Relaxed structures from a DFT study of CCHCH(O)CHCCC adsorbed on Ru(10-11)

They can include metastable forms and reference structures, such as a clean host or a free molecule. Learned potentials proposed many of the starting structures, and made any amorphous part.

A slab (C7H3ORu56), relaxed in rev-vdW-DF2 with the first 28 atoms held:
67
Lattice="9.7555 0 0 -4.8777 9.4871 0 0 0 22.5" pbc="T T F"
Ru 3.493 0 6
Ru 8.371 1.355 6
Ru 3.493 2.711 6
Ru -1.385 4.066 6
Ru 3.493 5.421 6
Ru -1.385 6.777 6
Ru 3.493 8.132 6
Ru 0.866 0 6.343
Ru 5.743 1.355 6.343
Ru 0.866 2.711 6.343
Ru 5.744 4.066 6.343
Ru 0.866 5.421 6.343
Ru 5.744 6.777 6.343
Ru 0.866 8.132 6.343
Ru 7.241 0 8.058
Ru 2.363 1.355 8.058
Ru 7.241 2.711 8.058
Ru 2.363 4.066 8.058
Ru -2.515 5.421 8.058
Ru 2.363 6.777 8.058
Ru -2.515 8.132 8.058
Ru 4.614 0 8.401
Ru -0.264 1.355 8.401
Ru 4.614 2.711 8.401
Ru -0.264 4.066 8.401
Ru 4.614 5.421 8.401
Ru -0.264 6.777 8.401
Ru 4.614 8.132 8.401
Ru 6.109 1.358 10.112
Ru 1.2 2.715 10.138
Ru 6.108 4.057 10.14
Ru 1.232 5.423 10.103
Ru 6.114 6.786 10.148
Ru 1.235 0.022 10.156
Ru 1.22 8.139 10.182
Ru 3.456 4.054 10.446
Ru -1.378 5.413 10.445
Ru -1.415 8.15 10.448
Ru 3.495 1.382 10.495
Ru 8.343 2.715 10.478
Ru 3.49 6.795 10.484
Ru 3.491 9.458 10.514
Ru 0.135 4.079 12.121
Ru 4.984 5.38 12.106
Ru 0.099 1.407 12.154
Ru 4.979 2.744 12.2
Ru 0.077 6.808 12.176
Ru 0.155 9.453 12.218
Ru 5.003 8.145 12.257
Ru 7.189 1.368 12.41
Ru 7.27 4.037 12.412
Ru 2.343 0.138 12.466
Ru 2.363 2.732 12.496
Ru 2.299 5.412 12.483
Ru -2.523 6.67 12.476
Ru 2.401 8.146 12.515
C 3.773 4.184 13.36
C -1.034 8.197 13.376
O 2.719 6.692 14.03
C -3.484 7.501 14.041
C -2.272 8.218 13.983
C 4.543 5.071 14.209
C 4.929 7.611 14.461
C 3.995 6.416 14.679
H 5.355 4.67 14.831
H 4.676 8.475 15.09
H 3.752 6.358 15.761

A slab (C7H3ORu56), relaxed in rev-vdW-DF2 with the first 28 atoms held:
67
Lattice="9.7555 0 0 -4.8777 9.4871 0 0 0 22.5" pbc="T T F"
Ru 3.493 0 6
Ru 8.371 1.355 6
Ru 3.493 2.711 6
Ru -1.385 4.066 6
Ru 3.493 5.421 6
Ru -1.385 6.777 6
Ru 3.493 8.132 6
Ru 0.866 0 6.343
Ru 5.743 1.355 6.343
Ru 0.866 2.711 6.343
Ru 5.744 4.066 6.343
Ru 0.866 5.421 6.343
Ru 5.744 6.777 6.343
Ru 0.866 8.132 6.343
Ru 7.241 0 8.058
Ru 2.363 1.355 8.058
Ru 7.241 2.711 8.058
Ru 2.363 4.066 8.058
Ru -2.515 5.421 8.058
Ru 2.363 6.777 8.058
Ru -2.515 8.132 8.058
Ru 4.614 0 8.401
Ru -0.264 1.355 8.401
Ru 4.614 2.711 8.401
Ru -0.264 4.066 8.401
Ru 4.614 5.421 8.401
Ru -0.264 6.777 8.401
Ru 4.614 8.132 8.401
Ru 1.219 0.003 10.143
Ru 6.088 1.342 10.084
Ru 1.213 2.718 10.12
Ru 6.115 4.066 10.148
Ru 1.213 5.43 10.146
Ru 6.1 6.785 10.13
Ru 1.209 8.138 10.145
Ru 3.468 1.376 10.467
Ru 8.346 2.697 10.479
Ru 3.493 4.098 10.461
Ru -1.412 5.426 10.471
Ru 3.494 6.777 10.537
Ru -1.428 8.127 10.488
Ru 3.479 9.48 10.47
Ru 4.971 2.701 12.147
Ru 0.137 4.094 12.114
Ru 0.16 6.768 12.143
Ru 0.113 9.473 12.123
Ru 4.986 8.179 12.232
Ru 0.102 1.39 12.254
Ru 5.024 5.399 12.255
Ru 2.37 0.036 12.42
Ru 7.143 1.34 12.446
Ru 7.314 4.102 12.448
Ru -2.517 6.845 12.423
Ru 2.334 2.699 12.45
Ru 2.371 5.417 12.503
Ru 2.349 8.1 12.507
C 3.778 3.996 13.335
C 3.736 9.425 13.413
C 8.612 1.223 13.974
O 6.258 5.016 13.967
C 4.634 3.263 14.246
C 7.57 2.155 14.27
H 4.208 2.447 14.844
C 5.844 3.926 14.883
C 7.044 3.026 15.165
H 5.546 4.427 15.823
H 7.528 3.154 16.14

A slab (C7H3ORu56), relaxed in rev-vdW-DF2 with the first 28 atoms held:
67
Lattice="9.7555 0 0 -4.8777 9.4871 0 0 0 22.5" pbc="T T F"
Ru 3.493 0 6
Ru 8.371 1.355 6
Ru 3.493 2.711 6
Ru -1.385 4.066 6
Ru 3.493 5.421 6
Ru -1.385 6.777 6
Ru 3.493 8.132 6
Ru 0.866 0 6.343
Ru 5.743 1.355 6.343
Ru 0.866 2.711 6.343
Ru 5.744 4.066 6.343
Ru 0.866 5.421 6.343
Ru 5.744 6.777 6.343
Ru 0.866 8.132 6.343
Ru 7.241 0 8.058
Ru 2.363 1.355 8.058
Ru 7.241 2.711 8.058
Ru 2.363 4.066 8.058
Ru -2.515 5.421 8.058
Ru 2.363 6.777 8.058
Ru -2.515 8.132 8.058
Ru 4.614 0 8.401
Ru -0.264 1.355 8.401
Ru 4.614 2.711 8.401
Ru -0.264 4.066 8.401
Ru 4.614 5.421 8.401
Ru -0.264 6.777 8.401
Ru 4.614 8.132 8.401
Ru 1.209 0.012 10.148
Ru 6.08 1.365 10.148
Ru 1.238 2.725 10.123
Ru 6.095 4.075 10.145
Ru 1.234 5.4 10.132
Ru 6.093 6.762 10.148
Ru 1.217 8.148 10.098
Ru 8.342 0.027 10.452
Ru 3.459 1.359 10.483
Ru 8.337 2.716 10.522
Ru 3.502 4.06 10.457
Ru -1.418 5.415 10.463
Ru 3.458 6.793 10.492
Ru -1.408 8.123 10.46
Ru 4.987 0.024 12.122
Ru 0.131 6.776 12.098
Ru 0.104 1.324 12.215
Ru 5.028 2.711 12.151
Ru 0.144 4.06 12.21
Ru 4.987 5.446 12.207
Ru 5.003 8.144 12.162
Ru 2.388 0.008 12.415
Ru 2.337 2.679 12.419
Ru 7.244 1.358 12.504
Ru 7.238 4.063 12.515
Ru -2.489 6.818 12.482
Ru 2.293 8.202 12.465
Ru 2.407 5.38 12.575
C -1.164 5.391 13.416
C 3.811 9.367 13.384
O 3.88 5.915 13.942
C 0.035 5.746 13.963
C 1.28 6.343 13.986
C 4.41 8.388 14.272
C 2.092 7.434 14.495
C 3.586 7.155 14.696
H 5.251 8.652 14.925
H 1.645 8.135 15.213
H 3.83 6.889 15.744
